Relaxed structures from a DFT study of S on N's site in Al7BN8 (Cm)

They can include metastable forms and reference structures, such as a clean host or a free molecule. Learned potentials proposed many of the starting structures, and made any amorphous part.

A periodic cell (Al42B6N47S, charge +1), relaxed in r2SCAN:
96
Lattice="9.7657 0 0.0055 4.8829 -9.1373 0.0027 -0.0177 0 -10.5579" pbc="T T T"
Al 4.856 -3.002 -10.554
N 12.84 -6.076 -10.541
Al 9.886 -3.086 -10.534
N 8.01 -3.046 -10.533
Al 2.481 -1.481 -9.651
S 5.536 -7.668 -9.627
Al 7.771 -7.638 -9.636
N 10.32 -7.585 -9.629
Al 12.238 -7.58 -9.634
Al 2.475 -4.581 -9.628
N 10.375 -4.6 -9.617
N 5.487 -4.493 -9.633
Al 7.375 -4.542 -9.646
Al 7.341 -1.59 -9.615
N 5.483 -1.543 -9.616
N 10.363 -1.537 -9.642
Al 9.833 -1.534 -7.854
N 7.975 -7.74 -7.756
Al 9.888 -7.62 -7.801
N 12.736 -7.493 -7.767
N 3.035 -4.698 -7.795
Al 4.949 -4.577 -7.85
Al 9.82 -4.555 -7.849
N 7.904 -4.447 -7.8
N 7.919 -1.654 -7.795
Al 4.931 -1.51 -7.849
N 3.016 -1.386 -7.8
Al 4.831 -7.603 -7.57
Al 7.382 -6.095 -6.974
N 10.585 -6.069 -6.991
B 12.195 -6.068 -6.969
B 7.325 -3.05 -6.996
Al 2.49 -3.045 -6.985
N 5.698 -3.042 -7.021
N 10.419 -3.047 -7.002
N 0.817 -0.013 -6.975
B 2.461 -0.003 -6.979
N 5.535 -0.019 -6.974
Al 7.359 -0.036 -6.959
N 5.538 -6.066 -6.943
N 12.747 -6.087 -5.386
N 7.858 -3.045 -5.408
N 2.974 -0.002 -5.392
Al 9.755 -3.057 -5.294
N 3.135 -3.047 -5.265
Al 5.01 -3.035 -5.27
Al 4.87 -0.001 -5.264
Al 4.878 -6.059 -5.226
N 8.011 -6.089 -5.248
Al 9.884 -6.088 -5.241
Al 0.133 -0.025 -5.215
N 8.023 -0.002 -5.247
N 5.491 -7.586 -4.354
Al 7.373 -7.579 -4.364
N 10.378 -7.639 -4.359
Al 12.258 -7.647 -4.362
N 5.508 -4.562 -4.359
Al 7.383 -4.592 -4.369
Al 2.487 -4.528 -4.369
N 10.376 -4.539 -4.36
Al 2.501 -1.564 -4.37
N 10.389 -1.58 -4.369
N 5.496 -1.499 -4.359
Al 7.373 -1.497 -4.366
Al 4.957 -7.626 -2.577
Al 9.829 -7.602 -2.589
Al 9.838 -4.581 -2.589
Al 4.96 -4.517 -2.609
Al 9.85 -1.554 -2.618
Al 4.949 -1.537 -2.591
N 12.809 -7.746 -2.514
N 7.912 -7.483 -2.517
N 7.926 -4.692 -2.523
N 3.048 -4.438 -2.524
N 3.036 -1.657 -2.526
N 7.931 -1.404 -2.523
N 5.714 -6.063 -1.775
N 0.662 -0.033 -1.767
N 5.706 0 -1.77
B 7.356 -6.08 -1.738
N 10.433 -6.094 -1.74
Al 12.26 -6.091 -1.729
N 10.593 -3.06 -1.731
B 2.458 -3.045 -1.721
N 5.546 -3.033 -1.705
Al 7.387 -3.047 -1.7
Al 2.506 -0.005 -1.709
B 7.316 -0.006 -1.747
Al 9.629 -0.247 -0.152
N 7.924 -6.067 -0.138
Al 4.927 -5.873 -0.11
N 2.982 -3.043 -0.12
N 7.789 -0.023 -0.13
Al 9.817 -6.055 -0.026
N 3.204 -0.039 -0.011
Al 5.078 -0.027 -0.007

A periodic cell (Al42B6N47S, charge -1), relaxed in r2SCAN:
96
Lattice="9.7657 0 0.0055 4.8829 -9.1373 0.0027 -0.0177 0 -10.5579" pbc="T T T"
N 8.05 -9.088 -10.507
Al 9.743 -6.063 -10.528
N 12.864 -6.071 -10.53
N 8.004 -3.09 -10.507
Al 9.878 -3.09 -10.52
Al 4.876 -3.013 -10.538
Al 5.033 -0.005 -10.535
S 5.541 -7.652 -9.629
N 10.377 -7.602 -9.626
Al 12.259 -7.583 -9.619
Al 7.442 -4.685 -9.565
Al 2.486 -4.577 -9.614
N 10.399 -4.586 -9.622
N 5.508 -4.502 -9.631
Al 7.339 -1.611 -9.603
N 5.476 -1.539 -9.61
N 10.363 -1.539 -9.633
Al 2.49 -1.448 -9.631
Al 7.782 -7.447 -9.516
Al 9.733 -4.622 -7.872
Al 9.793 -7.575 -7.822
N 3.057 -4.712 -7.783
Al 4.988 -4.565 -7.843
N 7.905 -1.587 -7.788
Al 9.814 -1.562 -7.841
N 3.009 -1.462 -7.784
Al 4.915 -1.49 -7.835
N 12.772 -7.481 -7.747
N 7.85 -4.246 -7.697
N 7.908 -7.96 -7.645
Al 4.875 -7.617 -7.575
Al 7.458 -6.106 -7.161
N 10.404 -9.119 -6.971
N 5.571 -6.071 -6.96
N 10.618 -6.081 -6.976
B 12.213 -6.076 -6.972
Al 2.472 -3.088 -6.975
N 10.397 -3.092 -7.003
N 5.668 -2.997 -6.994
B 7.321 -2.987 -6.968
N 0.786 -0.06 -6.953
Al 12.228 -9.132 -6.95
B 2.463 -0.077 -6.946
N 12.77 -6.09 -5.366
N 7.854 -2.997 -5.366
Al 9.744 -9.134 -5.257
Al 4.905 -6.062 -5.251
N 8.013 -6.091 -5.321
Al 9.879 -6.09 -5.253
Al 9.747 -3.064 -5.289
Al 4.99 -3.02 -5.259
N 2.969 -0.054 -5.341
N 12.886 -9.135 -5.222
N 3.117 -3.056 -5.241
Al 0.112 -0.04 -5.211
N 5.489 -7.596 -4.369
Al 7.376 -7.585 -4.42
N 5.502 -4.558 -4.372
Al 7.382 -4.59 -4.431
Al 2.486 -4.543 -4.36
N 10.38 -7.633 -4.349
Al 12.257 -7.637 -4.349
N 10.378 -4.549 -4.35
Al 2.488 -1.577 -4.332
N 10.376 -1.586 -4.345
N 5.483 -1.49 -4.332
Al 7.361 -1.489 -4.334
Al 4.954 -7.626 -2.591
Al 9.823 -7.595 -2.58
N 7.911 -7.501 -2.585
N 7.92 -4.67 -2.597
Al 9.827 -4.587 -2.582
Al 4.955 -4.521 -2.62
Al 9.84 -1.552 -2.598
Al 4.943 -1.53 -2.563
N 12.803 -7.744 -2.502
N 3.042 -4.439 -2.516
N 3.03 -1.651 -2.488
N 7.921 -1.404 -2.493
N 5.685 -6.063 -1.813
B 7.372 -6.079 -1.806
N 0.661 -0.026 -1.76
Al 7.395 -9.103 -1.67
N 10.584 -9.133 -1.742
N 10.426 -6.091 -1.711
Al 12.253 -6.089 -1.703
Al 7.388 -3.078 -1.683
N 10.587 -3.057 -1.721
B 2.463 -3.034 -1.695
N 5.544 -3.04 -1.704
B 7.317 -0.013 -1.719
N 7.891 -6.063 -0.352
Al 4.958 -5.872 -0.117
N 2.994 -3.028 -0.112
Al 9.654 -0.23 -0.129
N 7.815 -0.035 -0.12

A periodic cell (Al42B6N47S, atomic moments summing to 0.4 μB), relaxed in r2SCAN:
96
Lattice="9.7657 0 0.0055 4.8829 -9.1373 0.0027 -0.0177 0 -10.5579" pbc="T T T"
Al 5.047 -0.018 -10.554
N 8.061 -9.123 -10.534
N 12.854 -6.072 -10.539
N 8.008 -3.067 -10.525
Al 9.882 -3.085 -10.53
Al 4.868 -3.007 -10.55
S 5.548 -7.651 -9.63
N 10.348 -7.596 -9.632
Al 12.249 -7.581 -9.631
Al 7.794 -7.534 -9.574
Al 2.481 -4.579 -9.625
Al 7.411 -4.61 -9.616
N 10.387 -4.591 -9.625
N 5.501 -4.5 -9.638
Al 7.344 -1.598 -9.615
Al 2.49 -1.462 -9.643
N 5.483 -1.542 -9.617
N 10.366 -1.536 -9.641
Al 4.967 -4.569 -7.852
Al 9.779 -4.589 -7.865
Al 9.838 -7.6 -7.814
N 12.758 -7.489 -7.762
N 3.045 -4.706 -7.793
N 7.911 -1.621 -7.796
Al 4.924 -1.503 -7.846
Al 9.824 -1.55 -7.85
N 3.014 -1.429 -7.793
N 7.939 -7.876 -7.685
N 7.877 -4.336 -7.746
Al 4.857 -7.611 -7.584
Al 7.423 -6.105 -7.07
N 5.556 -6.069 -6.96
N 10.601 -6.077 -6.988
B 12.205 -6.074 -6.974
Al 2.482 -3.067 -6.981
N 10.409 -3.072 -7.005
N 5.684 -3.02 -7.011
B 7.326 -3.022 -6.985
N 0.799 -0.037 -6.967
B 2.464 -0.043 -6.961
N 5.53 -0.001 -6.979
Al 7.355 -0.017 -6.959
N 12.759 -6.089 -5.381
N 7.857 -3.021 -5.389
N 2.972 -0.034 -5.363
N 8.012 -6.091 -5.291
Al 9.882 -6.091 -5.252
N 3.127 -3.054 -5.254
Al 9.752 -3.06 -5.292
Al 5.001 -3.028 -5.268
Al 4.867 0 -5.267
Al 4.894 -6.061 -5.246
Al 0.124 -0.032 -5.217
N 8.015 -0.001 -5.239
N 5.49 -7.591 -4.365
Al 7.374 -7.583 -4.397
N 10.378 -7.637 -4.357
Al 12.257 -7.643 -4.362
N 5.504 -4.562 -4.37
Al 7.382 -4.592 -4.406
Al 2.488 -4.538 -4.367
N 10.378 -4.546 -4.358
Al 2.494 -1.574 -4.352
N 10.381 -1.582 -4.357
Al 7.367 -1.493 -4.354
N 5.489 -1.494 -4.348
Al 4.955 -7.624 -2.589
Al 9.826 -7.598 -2.587
N 7.912 -7.493 -2.558
N 7.923 -4.677 -2.57
Al 9.832 -4.583 -2.589
Al 4.956 -4.52 -2.619
Al 9.845 -1.551 -2.608
Al 4.946 -1.532 -2.579
N 12.805 -7.747 -2.514
N 3.044 -4.44 -2.522
N 3.033 -1.653 -2.507
N 7.926 -1.402 -2.511
N 10.589 -9.134 -1.757
N 5.697 -6.061 -1.799
B 7.368 -6.078 -1.779
N 0.661 -0.027 -1.765
Al 7.394 -9.121 -1.688
N 10.429 -6.092 -1.727
Al 12.256 -6.091 -1.72
Al 7.387 -3.061 -1.698
N 10.59 -3.057 -1.729
B 2.461 -3.039 -1.712
N 5.544 -3.037 -1.709
B 7.318 -0.008 -1.741
N 7.906 -6.061 -0.274
Al 4.944 -5.875 -0.117
N 2.99 -3.036 -0.118
Al 9.65 -0.228 -0.136
N 7.81 -0.026 -0.124
Al 9.787 -6.059 0

A periodic cell (Al42B6N47S, charge +1), relaxed in r2SCAN:
96
Lattice="9.7657 0 0.0055 4.8829 -9.1373 0.0027 -0.0177 0 -10.5579" pbc="T T T"
Al 4.996 -6.09 -10.547
N 12.89 -6.086 -10.534
N 8.007 -3.052 -10.536
Al 9.879 -3.048 -10.545
N 3.128 0 -10.538
Al 5.002 0 -10.534
N 5.483 -7.642 -9.66
Al 7.348 -7.643 -9.681
N 10.375 -7.558 -9.682
N 5.493 -1.58 -9.685
Al 2.466 -1.496 -9.685
N 10.367 -1.497 -9.658
Al 12.262 -7.576 -9.646
Al 2.482 -4.603 -9.648
N 5.484 -4.553 -9.629
N 10.367 -4.584 -9.627
Al 7.365 -4.536 -9.645
Al 7.38 -1.562 -9.649
Al 9.726 -7.383 -7.989
Al 4.844 -1.754 -7.993
Al 5.004 -7.581 -7.881
Al 4.947 -4.622 -7.856
Al 9.829 -4.516 -7.854
Al 9.886 -1.557 -7.88
N 7.873 -7.716 -7.818
N 12.853 -7.464 -7.809
N 3.036 -4.698 -7.8
N 7.918 -4.441 -7.799
N 7.97 -1.672 -7.814
N 2.991 -1.426 -7.823
B 7.316 -9.135 -7.001
N 5.541 -6.097 -6.974
Al 7.365 -6.068 -6.964
B 12.233 -6.08 -6.994
N 10.588 -6.049 -7.014
Al 2.481 -3.07 -6.967
N 5.708 -3.089 -7.017
B 7.345 -3.059 -6.996
N 10.423 -3.04 -6.972
N 0.81 0 -7.017
S 5.554 0 -6.988
Al 7.711 0 -6.987
N 12.731 -6.095 -5.402
N 7.847 -3.043 -5.403
N 2.921 -0.001 -5.366
Al 4.864 -6.092 -5.27
N 8.021 -6.093 -5.253
N 3.138 -3.045 -5.256
Al 5.014 -3.049 -5.252
Al 9.746 -3.046 -5.269
Al 9.897 -6.089 -5.249
Al 0.186 -0.001 -5.22
N 8.074 0 -5.214
Al 4.756 0 -4.993
Al 12.27 -7.65 -4.351
N 5.495 -4.599 -4.365
Al 7.374 -4.6 -4.364
Al 2.491 -4.538 -4.367
N 10.378 -4.539 -4.362
Al 7.386 -1.488 -4.354
N 5.489 -7.572 -4.34
N 10.385 -7.616 -4.308
Al 7.35 -7.549 -4.338
Al 2.467 -1.59 -4.34
N 10.371 -1.567 -4.337
N 5.502 -1.522 -4.311
Al 4.951 -7.626 -2.566
Al 4.957 -4.568 -2.592
Al 9.841 -4.571 -2.589
Al 9.833 -1.513 -2.563
N 12.803 -7.741 -2.507
Al 9.843 -7.581 -2.533
N 7.927 -7.484 -2.511
N 7.925 -4.697 -2.524
N 3.042 -4.442 -2.528
N 3.044 -1.654 -2.513
Al 4.961 -1.556 -2.536
N 7.92 -1.396 -2.509
N 5.71 -6.091 -1.739
B 7.335 -6.084 -1.722
N 10.437 -6.064 -1.716
Al 12.272 -6.085 -1.701
B 2.453 -3.055 -1.724
N 5.555 -3.074 -1.72
Al 7.391 -3.052 -1.703
N 10.593 -3.048 -1.736
N 0.665 -0.001 -1.72
Al 2.504 0 -1.707
N 5.704 0 -1.73
B 7.335 0 -1.716
N 7.866 -6.083 -0.125
N 2.984 -3.056 -0.129
N 7.857 0 -0.115
Al 9.763 -6.054 -0.026
Al 4.881 -3.083 -0.03
Al 9.755 -0.001 -0.008

A periodic cell (Al42B6N47S, charge -1), relaxed in r2SCAN:
96
Lattice="9.7657 0 0.0055 4.8829 -9.1373 0.0027 -0.0177 0 -10.5579" pbc="T T T"
Al 4.974 -6.075 -10.543
N 12.869 -6.095 -10.518
Al 9.858 -3.062 -10.538
N 7.987 -3.044 -10.522
Al 5.003 0.001 -10.541
N 5.483 -7.631 -9.673
Al 7.353 -7.636 -9.727
N 10.375 -7.569 -9.658
N 5.491 -1.567 -9.662
Al 2.471 -1.502 -9.73
N 10.366 -1.505 -9.67
Al 12.26 -7.589 -9.64
Al 2.469 -4.614 -9.623
N 10.353 -4.594 -9.611
N 5.47 -4.543 -9.614
Al 7.351 -4.524 -9.621
Al 7.376 -1.55 -9.644
Al 9.736 -7.428 -7.96
Al 4.854 -1.711 -7.964
N 7.871 -7.699 -7.878
Al 4.986 -7.585 -7.895
Al 9.868 -1.552 -7.892
N 2.99 -1.442 -7.882
N 12.838 -7.473 -7.805
N 3.027 -4.699 -7.778
Al 4.938 -4.614 -7.842
Al 9.822 -4.523 -7.839
N 7.911 -4.44 -7.776
N 7.954 -1.667 -7.81
N 5.656 -9.136 -7.066
B 7.306 -9.136 -7.056
N 5.541 -6.103 -6.982
Al 7.371 -6.096 -6.955
B 12.234 -6.074 -6.975
N 10.583 -6.049 -7.01
N 5.702 -3.086 -7.013
B 7.349 -3.067 -6.978
Al 2.488 -3.042 -6.957
N 10.424 -3.033 -6.979
Al 7.671 -0.002 -6.964
S 5.509 0 -6.856
N 2.862 0 -5.567
N 12.755 -6.09 -5.401
N 7.872 -3.05 -5.402
Al 4.889 -6.103 -5.261
Al 9.773 -3.035 -5.257
N 8.023 -6.117 -5.235
Al 9.901 -6.095 -5.237
N 3.14 -3.02 -5.238
Al 5.018 -3.042 -5.239
Al 0.234 0.001 -5.236
N 8.109 -0.001 -5.209
Al 4.615 0.001 -4.77
N 5.496 -4.601 -4.357
Al 7.378 -4.609 -4.353
Al 2.497 -4.529 -4.355
N 10.38 -4.537 -4.354
Al 12.285 -7.653 -4.34
N 5.521 -7.575 -4.335
Al 7.412 -7.638 -4.278
N 10.43 -7.582 -4.307
N 5.547 -1.555 -4.308
N 10.403 -1.561 -4.333
Al 2.528 -1.499 -4.28
Al 7.402 -1.487 -4.342
Al 4.985 -7.613 -2.56
Al 9.753 -7.649 -2.565
Al 9.819 -4.598 -2.577
Al 4.937 -4.54 -2.58
Al 4.868 -1.489 -2.567
Al 9.87 -1.524 -2.557
N 12.832 -7.754 -2.493
N 7.907 -4.632 -2.517
N 3.027 -4.507 -2.519
N 7.952 -1.387 -2.495
N 7.858 -7.292 -2.412
N 2.972 -1.847 -2.416
Al 2.593 0 -1.861
N 5.595 -9.136 -1.734
N 10.409 -6.112 -1.718
Al 12.25 -6.128 -1.698
N 5.675 -6.044 -1.718
B 7.318 -6.024 -1.696
B 2.434 -3.116 -1.698
N 10.558 -3.093 -1.713
N 5.525 -3.025 -1.72
Al 7.365 -3.012 -1.701
N 5.753 -0.001 -1.698
B 7.356 -0.001 -1.712
N 7.86 -6.04 -0.084
N 2.977 -3.098 -0.088
N 7.893 -0.001 -0.095
Al 9.754 -6.069 -0.021
Al 4.87 -3.068 -0.024
Al 0.025 0.001 -0.035
N 3.152 0 -0.039

A periodic cell (Al42B6N47S, charge -3), relaxed in r2SCAN:
96
Lattice="9.7657 0 0.0055 4.8829 -9.1373 0.0027 -0.0177 0 -10.5579" pbc="T T T"
Al 9.899 -9.131 -10.53
Al 4.992 -6.074 -10.549
Al 9.701 -6.071 -10.5
N 12.883 -6.094 -10.511
Al 9.864 -3.057 -10.54
N 7.989 -3.044 -10.527
N 5.503 -7.628 -9.689
Al 7.389 -7.612 -9.698
N 10.407 -7.596 -9.658
N 5.487 -1.568 -9.655
Al 2.476 -1.504 -9.726
N 10.367 -1.501 -9.67
Al 12.271 -7.588 -9.612
Al 2.485 -4.61 -9.611
Al 7.4 -4.559 -9.593
N 10.391 -4.557 -9.636
N 5.495 -4.542 -9.633
Al 7.373 -1.546 -9.638
Al 9.573 -7.219 -8.026
Al 5.057 -7.604 -7.89
Al 9.705 -4.667 -7.882
Al 4.829 -1.667 -7.946
Al 9.836 -1.596 -7.887
N 2.967 -1.516 -7.88
N 7.759 -7.938 -7.833
N 12.905 -7.464 -7.798
N 3.087 -4.709 -7.78
Al 4.993 -4.594 -7.848
N 7.925 -1.598 -7.808
N 7.818 -4.231 -7.733
Al 7.495 -6.082 -7.119
B 2.391 -0.063 -7.064
Al 12.53 -9.091 -6.957
N 5.616 -6.095 -7.01
N 10.726 -6.05 -6.969
B 12.283 -6.078 -6.967
Al 2.461 -3.105 -6.977
N 10.388 -3.111 -7.012
N 5.659 -3.028 -6.999
B 7.311 -2.982 -6.987
N 0.727 -0.063 -7.046
S 10.352 -9.025 -6.912
N 2.853 -0.055 -5.538
N 12.826 -6.092 -5.369
N 7.869 -3.01 -5.385
Al 4.948 -6.103 -5.292
N 8.05 -6.115 -5.299
Al 9.936 -6.101 -5.266
Al 9.767 -3.058 -5.281
N 12.971 -9.132 -5.193
N 3.121 -3.044 -5.242
Al 5 -3.038 -5.246
Al 0.209 -0.02 -5.24
Al 9.519 -9.135 -4.797
N 5.532 -7.591 -4.354
Al 2.504 -4.551 -4.354
N 5.513 -4.594 -4.372
Al 7.398 -4.603 -4.404
Al 7.422 -7.633 -4.338
N 10.446 -7.576 -4.297
Al 12.3 -7.637 -4.331
N 10.388 -4.547 -4.345
N 5.541 -1.555 -4.317
N 10.391 -1.58 -4.337
Al 2.518 -1.524 -4.296
Al 7.396 -1.484 -4.333
Al 9.744 -7.661 -2.565
Al 4.995 -7.611 -2.576
N 7.906 -4.62 -2.559
Al 9.815 -4.615 -2.57
Al 4.939 -4.535 -2.596
Al 4.859 -1.458 -2.577
Al 9.873 -1.533 -2.561
N 12.843 -7.749 -2.487
N 7.843 -7.288 -2.469
N 3.026 -4.514 -2.515
N 7.958 -1.383 -2.49
N 2.967 -1.852 -2.434
Al 7.493 -9.128 -1.873
N 0.722 -0.002 -1.753
N 10.391 -6.123 -1.684
Al 12.237 -6.133 -1.677
N 5.658 -6.041 -1.746
B 7.314 -6.023 -1.728
B 2.439 -3.119 -1.699
N 10.56 -3.097 -1.718
N 5.524 -3.014 -1.736
Al 7.369 -3.018 -1.708
N 5.775 -0.003 -1.691
B 7.371 -0.001 -1.693
N 7.824 -6.033 -0.199
N 2.994 -3.096 -0.104
N 7.915 -0.001 -0.097
Al 4.928 -9.131 -0.035
N 8.044 -9.136 -0.049
Al 4.888 -3.066 -0.025

A periodic cell (Al42B6N47S, charge -2, atomic moments summing to 0.4 μB), relaxed in r2SCAN:
96
Lattice="9.7657 0 0.0055 4.8829 -9.1373 0.0027 -0.0177 0 -10.5579" pbc="T T T"
Al 9.891 -9.134 -10.535
Al 4.977 -6.073 -10.545
Al 9.72 -6.067 -10.531
N 12.872 -6.092 -10.514
Al 9.861 -3.054 -10.542
N 7.988 -3.036 -10.53
N 5.484 -7.631 -9.684
Al 7.357 -7.644 -9.726
N 10.391 -7.586 -9.664
N 5.488 -1.567 -9.66
Al 2.472 -1.507 -9.728
N 10.365 -1.5 -9.67
Al 12.263 -7.587 -9.623
Al 2.477 -4.607 -9.616
N 10.375 -4.566 -9.628
N 5.476 -4.539 -9.626
Al 7.363 -4.522 -9.618
Al 7.373 -1.542 -9.642
Al 9.638 -7.277 -8.005
Al 4.838 -1.682 -7.955
N 7.792 -7.827 -7.863
Al 5.015 -7.594 -7.893
Al 9.763 -4.61 -7.864
Al 9.847 -1.574 -7.89
N 2.974 -1.477 -7.883
N 12.871 -7.463 -7.799
N 3.06 -4.702 -7.779
Al 4.963 -4.602 -7.845
N 7.853 -4.336 -7.763
N 7.934 -1.633 -7.811
N 0.746 -0.029 -7.06
B 2.401 -0.017 -7.069
Al 12.537 -9.112 -6.963
N 5.58 -6.098 -6.997
Al 7.432 -6.094 -7.027
B 12.264 -6.072 -6.962
N 10.677 -6.045 -6.971
Al 2.469 -3.072 -6.971
N 5.678 -3.054 -7.007
N 10.398 -3.079 -7.003
B 7.325 -3.036 -6.985
S 10.363 -9.057 -6.9
N 2.854 -0.023 -5.559
N 12.798 -6.089 -5.376
N 7.867 -3.034 -5.398
Al 4.922 -6.103 -5.275
N 8.041 -6.117 -5.266
Al 9.768 -3.047 -5.274
N 12.977 -9.135 -5.203
Al 9.924 -6.096 -5.244
N 3.128 -3.029 -5.244
Al 5.005 -3.04 -5.244
Al 0.219 -0.008 -5.242
Al 9.509 -9.131 -4.796
N 5.505 -4.596 -4.363
Al 7.388 -4.607 -4.375
Al 2.499 -4.536 -4.355
N 5.528 -7.583 -4.343
Al 7.42 -7.64 -4.302
N 10.44 -7.58 -4.298
Al 12.294 -7.644 -4.335
N 10.381 -4.538 -4.345
N 5.54 -1.551 -4.32
N 10.393 -1.569 -4.34
Al 2.52 -1.506 -4.295
Al 7.397 -1.487 -4.344
Al 9.747 -7.65 -2.563
Al 4.989 -7.611 -2.567
Al 9.816 -4.604 -2.57
Al 4.937 -4.537 -2.587
Al 4.863 -1.474 -2.578
Al 9.868 -1.527 -2.565
N 12.836 -7.749 -2.488
N 7.905 -4.627 -2.531
N 3.026 -4.511 -2.518
N 7.952 -1.383 -2.498
N 7.851 -7.287 -2.431
N 2.969 -1.848 -2.431
Al 7.479 -9.135 -1.871
B 12.242 -9.135 -1.706
N 10.396 -6.114 -1.696
Al 12.239 -6.128 -1.686
N 5.667 -6.042 -1.728
B 7.314 -6.023 -1.701
B 2.436 -3.116 -1.702
N 10.558 -3.09 -1.719
N 5.523 -3.017 -1.731
Al 7.365 -3.01 -1.709
N 0.712 -0.001 -1.746
N 5.759 -0.001 -1.699
N 12.782 -9.135 -0.096
N 7.838 -6.038 -0.119
N 2.984 -3.095 -0.102
N 3.155 -0.007 -0.053
Al 4.91 -9.135 -0.036
Al 4.875 -3.063 -0.027

A periodic cell (Al42B6N47S, atomic moments summing to 0.4 μB), relaxed in r2SCAN:
96
Lattice="9.7657 0 0.0055 4.8829 -9.1373 0.0027 -0.0177 0 -10.5579" pbc="T T T"
Al 9.891 -9.134 -10.528
Al 5.004 -6.097 -10.549
N 12.897 -6.084 -10.535
Al 4.843 -3.079 -10.535
N 8.019 -3.053 -10.53
Al 9.891 -3.045 -10.544
N 3.132 0.001 -10.538
N 5.484 -7.644 -9.652
Al 7.351 -7.639 -9.676
N 10.372 -7.553 -9.672
N 5.514 -1.556 -9.692
Al 2.486 -1.506 -9.668
N 10.379 -1.496 -9.655
Al 12.26 -7.575 -9.644
Al 2.504 -4.59 -9.636
N 5.506 -4.578 -9.641
N 10.379 -4.581 -9.63
Al 7.374 -4.539 -9.637
Al 7.384 -1.561 -9.639
Al 9.721 -7.42 -7.971
Al 4.749 -1.884 -8.043
Al 4.978 -7.563 -7.873
Al 4.892 -4.552 -7.877
Al 9.848 -4.527 -7.851
Al 9.904 -1.544 -7.87
N 7.861 -7.68 -7.819
N 12.833 -7.498 -7.809
N 2.982 -4.798 -7.77
N 7.942 -4.437 -7.793
N 7.992 -1.677 -7.81
N 2.928 -1.303 -7.781
N 5.664 -9.106 -7.007
B 7.3 -9.114 -7.008
N 5.519 -6.058 -6.995
N 10.566 -6.079 -7.006
B 12.211 -6.105 -6.994
Al 7.349 -6.045 -6.969
Al 2.533 -3.067 -7.028
N 5.769 -3.089 -6.987
B 7.368 -3.063 -6.987
N 10.456 -3.043 -6.984
S 5.52 -0.082 -7.03
Al 7.686 -0.021 -6.983
N 12.73 -6.11 -5.39
N 7.883 -3.042 -5.382
N 7.81 -9.119 -5.347
Al 4.865 -6.082 -5.281
N 3.154 -3.044 -5.279
Al 5.033 -3.046 -5.254
Al 9.775 -3.043 -5.279
Al 5.055 -9.128 -5.222
N 8.011 -6.084 -5.25
Al 9.885 -6.09 -5.25
N 8.061 -0.003 -5.208
Al 4.771 -0.003 -5.025
N 5.498 -4.596 -4.352
Al 7.377 -4.591 -4.359
Al 2.5 -4.54 -4.387
N 10.385 -4.541 -4.365
Al 2.481 -1.581 -4.363
N 5.485 -7.565 -4.339
N 10.377 -7.621 -4.312
Al 12.264 -7.65 -4.348
Al 7.349 -7.546 -4.339
N 10.382 -1.556 -4.344
N 5.504 -1.516 -4.3
Al 7.39 -1.495 -4.347
Al 4.949 -7.621 -2.566
Al 4.955 -4.561 -2.581
Al 9.839 -4.567 -2.593
Al 9.835 -1.513 -2.571
N 12.801 -7.743 -2.505
Al 9.841 -7.583 -2.536
N 7.926 -7.484 -2.51
N 7.923 -4.692 -2.52
N 3.039 -4.447 -2.545
N 3.042 -1.648 -2.53
Al 4.959 -1.558 -2.527
N 7.922 -1.399 -2.503
N 10.589 -9.131 -1.728
B 12.222 -9.136 -1.704
N 5.713 -6.091 -1.741
B 7.343 -6.087 -1.716
N 10.437 -6.064 -1.72
Al 12.275 -6.081 -1.701
B 2.452 -3.054 -1.733
N 5.544 -3.071 -1.692
Al 7.382 -3.051 -1.687
N 10.584 -3.046 -1.747
N 0.664 0.001 -1.724
Al 2.505 -0.004 -1.706
N 2.964 -3.056 -0.182
N 12.754 -9.135 -0.112
N 7.879 -6.085 -0.128
Al 9.774 -6.053 -0.021
Al 0.001 -0.002 -0.009
